Relaxed surfaces of Sc2NdLuO6 (Ibca)

Miller indices refer to the conventional cell with roughly a = 10.3 Å, b = 10.3 Å, c = 10.3 Å. A slab's termination, or an adsorbate's site, needn't be the most stable one. Unless it was free, the lattice is the bulk crystal's, which may come from another functional.

A (111) slab (16 Lu, 16 Nd, 96 O and 32 Sc atoms), relaxed in r2SCAN:
160
Lattice="14.5063 0 0 7.2236 12.692 0 0 0 26.7066" pbc="T T F"
O 14.373 6.35 7.843
O 12.731 9.17 7.903
O 16.18 9.249 8.05
O 11.104 6.193 8.073
O 14.372 12.598 8.197
O 6.986 6.279 8.327
O 5.797 2.84 8.354
O 9.123 3.006 8.399
O 3.675 0.1 8.469
O 12.336 3.217 8.523
O 3.787 6.483 8.463
Nd 9.079 5.336 8.559
Nd 16.281 5.43 8.647
Lu 5.297 5.008 8.713
Sc 14.442 8.224 8.651
O 5.258 8.875 8.674
O 7.66 10.234 8.668
Sc 7.579 1.757 8.829
Sc 11.248 8.111 8.812
Lu 12.845 5.283 8.941
Nd 12.618 11.231 8.898
Lu 15.961 11.23 8.903
Sc 4.122 1.978 9.013
Sc 7.171 8.252 8.984
Nd 20.017 11.117 9.013
Sc 17.801 8.424 9.099
Lu 9.221 11.563 9.142
Sc 10.794 2.091 9.208
O 0.885 0.763 9.301
O 12.364 0.714 9.432
Sc 13.902 2.151 9.37
O 3.39 3.822 9.445
O 9.221 7.554 9.543
O 9.316 0.619 9.618
O 14.73 4.056 9.761
O 12.796 7.385 9.844
O 10.734 9.992 9.766
O 17.832 10.636 9.817
O 16.005 7.278 9.914
O 14.479 10.327 10.071
O 7.076 2.075 10.842
O 5.622 4.917 10.782
O 8.941 4.928 10.851
O 3.917 1.735 11.011
O 7.012 8.359 11.042
O 12.42 4.752 11.242
O 18.236 8.376 11.215
O 10.952 2.34 11.258
O 20.319 11.218 11.252
O 9.031 11.483 11.291
O 12.34 11.708 11.34
O 14.005 2.038 11.436
Nd 1.687 1.121 11.555
Sc 3.85 3.853 11.623
Lu 8.821 7.089 11.621
Lu 12.386 0.575 11.684
Nd 9.008 1.121 11.842
Sc 7.199 4.012 11.841
Sc 14.417 4.091 11.827
Sc 17.915 10.292 11.841
Sc 10.839 10.359 11.826
Nd 5.33 6.941 11.93
Sc 7.51 10.195 11.866
Lu 16.461 7.303 12.011
Sc 10.535 4.268 12.096
Nd 12.657 6.932 12.057
Sc 14.07 10.554 12.08
Lu 5.599 0.952 12.157
O 16.004 9.53 12.289
O 1.97 3.272 12.426
O 14.755 6.048 12.391
O 12.487 9.227 12.415
O 3.438 5.691 12.508
O 9.245 9.068 12.499
O 17.84 12.303 12.557
O 14.616 12.467 12.748
O 10.5 6.34 12.761
O 5.468 3.163 12.861
O 8.75 3.191 12.92
O 7.293 5.977 12.89
O 1.667 0.596 13.846
O 12.891 0.568 13.786
O 7.066 10.474 13.817
O 18.365 10.111 13.945
O 14.249 3.984 13.958
O 11.024 4.148 14.149
O 5.114 7.383 14.207
O 10.92 10.76 14.199
O 5.165 0.487 14.281
O 16.378 7.224 14.291
O 14.11 10.403 14.316
O 12.861 6.921 14.418
Lu 16.043 2.807 14.549
Sc 14.795 5.897 14.627
Nd 16.207 9.519 14.649
Sc 18.33 12.183 14.611
Lu 12.404 9.148 14.696
Sc 6.849 6.256 14.841
Nd 9.029 9.51 14.777
Nd 12.634 2.638 14.864
Sc 3.52 6.092 14.881
Sc 10.95 6.159 14.865
Sc 7.159 12.439 14.866
Sc 14.448 12.36 14.88
Lu 9.255 3.184 15.023
Lu 5.538 9.362 15.086
Sc 10.509 12.598 15.084
Nd 5.447 2.638 15.152
O 7.636 1.721 15.27
O 10.689 1.42 15.448
O 16.525 4.743 15.367
O 5.328 4.968 15.415
O 8.546 5.233 15.455
O 10.629 8.075 15.492
O 16.445 11.7 15.464
O 3.218 2.024 15.695
O 7.347 8.092 15.665
O 14.565 1.684 15.864
O 8.737 11.535 15.924
O 19.924 11.523 15.856
O 14.386 6.124 16.635
O 12.859 9.173 16.792
O 11.033 5.815 16.89
O 18.131 6.459 16.941
O 16.069 9.066 16.863
O 14.135 12.396 16.946
O 12.325 3.14 17.088
O 5.138 8.897 17.163
Sc 7.739 1.608 17.336
O 9.277 3.045 17.274
O 10.968 12.629 17.262
O 6.25 2.996 17.405
Sc 10.847 1.668 17.498
Lu 5.137 4.888 17.565
Sc 11.064 8.027 17.607
Sc 3.013 1.781 17.694
Nd 8.848 5.334 17.693
Sc 7.187 8.199 17.722
Lu 12.904 5.221 17.804
Nd 16.247 5.22 17.808
Lu 16.02 11.168 17.765
Sc 14.062 2.002 17.878
Sc 17.616 8.34 17.894
O 6.699 6.217 18.039
O 9.1 7.577 18.032
Lu 9.062 11.444 17.994
Sc 14.423 8.227 18.056
Nd 12.584 11.022 18.059
Nd 19.786 11.115 18.148
O 9.305 0.542 18.183
O 3.46 3.66 18.238
O 10.572 9.968 18.244
O 12.518 0.753 18.308
O 1.338 0.919 18.353
O 7.372 10.172 18.379
O 14.493 3.853 18.509
O 17.761 10.258 18.633
O 12.685 7.202 18.657
O 16.134 7.281 18.804
O 14.492 10.101 18.864
